NaLiCa2In2F12 (P3)

This crystal was built from NaCaYF6 (P3; itself a constructed crystal) by replacing Y by In, then replacing 50% of the Na by Li in an ordered pattern.

Method
Structure relaxed by HSE06 in the program VASP. Also run on that structure: G0W0@HSE06 (VASP). Relaxed separately: r2SCAN (VASP).

Computing times, on virtual CPUs of a shared AMD EPYC server
Method | k-points | One run
HSE06 (VASP) | 3×3×3 | 18 min on 16 CPUs
r2SCAN (VASP) | 4×4×3 | 5.8 min on 4 CPUs
TM (VASP) | 4×4×3 | 8 min on 2 CPUs
mBJ (VASP) | 4×4×3 | 9.4 min on 1 CPU
SCAN0 (VASP) | 2×2×2 | 4.9 min on 8 CPUs
G0W0@HSE06 (VASP) | 3×3×2 | 92 min on 16 CPUs
evGW@r2SCAN (VASP) | 2×2×2 | 28 min on 16 CPUs
One run is the wall time to compute the 18-atom cell from scratch, at fixed geometry with those k-points, plus any analysis of its bands, orbitals and charges, which differs between methods. Semilocal runs correct the energies, forces and stresses of HSE06 (VASP) for a coarse k-mesh, and a single run's time leaves them out.

The G0W0@HSE06 gap is rough, as its basis and k-mesh aren't fully converged. The HSE06 k-mesh is coarse, which can put its gap about 0.05 eV off.

Structure
Trigonal, P3 (No. 143), with a = 5.822 Å, c = 7.018 Å
F 3d (0.0623, 0.3686, 0.128), 3d (0.0597, 0.3868, 0.631), 3d (0.4010, 0.3053, 0.380), 3d (0.3907, 0.2945, 0.887)
Li 1a (0, 0, 0.010)
Na 1a (0, 0, 0.498)
Ca 1b (1/3, 2/3, 0.375), 1b (1/3, 2/3, 0.880)
In 1c (2/3, 1/3, 0.134), 1c (2/3, 1/3, 0.636)

Stability
At 0 K, the machine-learned potential SevenNet-l3i5 finds it unstable against strain.

Properties
Band gap (eV): HSE06 gives 6.74, G0W0@HSE06 gives 8.67, r2SCAN gives 5.35
Formation energy (eV/atom): HSE06 gives −3.153, r2SCAN gives −3.348
Volume per atom (Å³): HSE06 gives 11.45, r2SCAN gives 11.27
Harmonic-mean electron mass (m_e): r2SCAN gives 0.599

In HSE06 the gap is indirect. evGW@r2SCAN tends to overestimate gaps. The self-consistent evGW@r2SCAN in the program VASP gives a band gap of 9.30 eV. mBJ in the program VASP disagrees on the harmonic-mean electron mass, giving 0.842 m_e.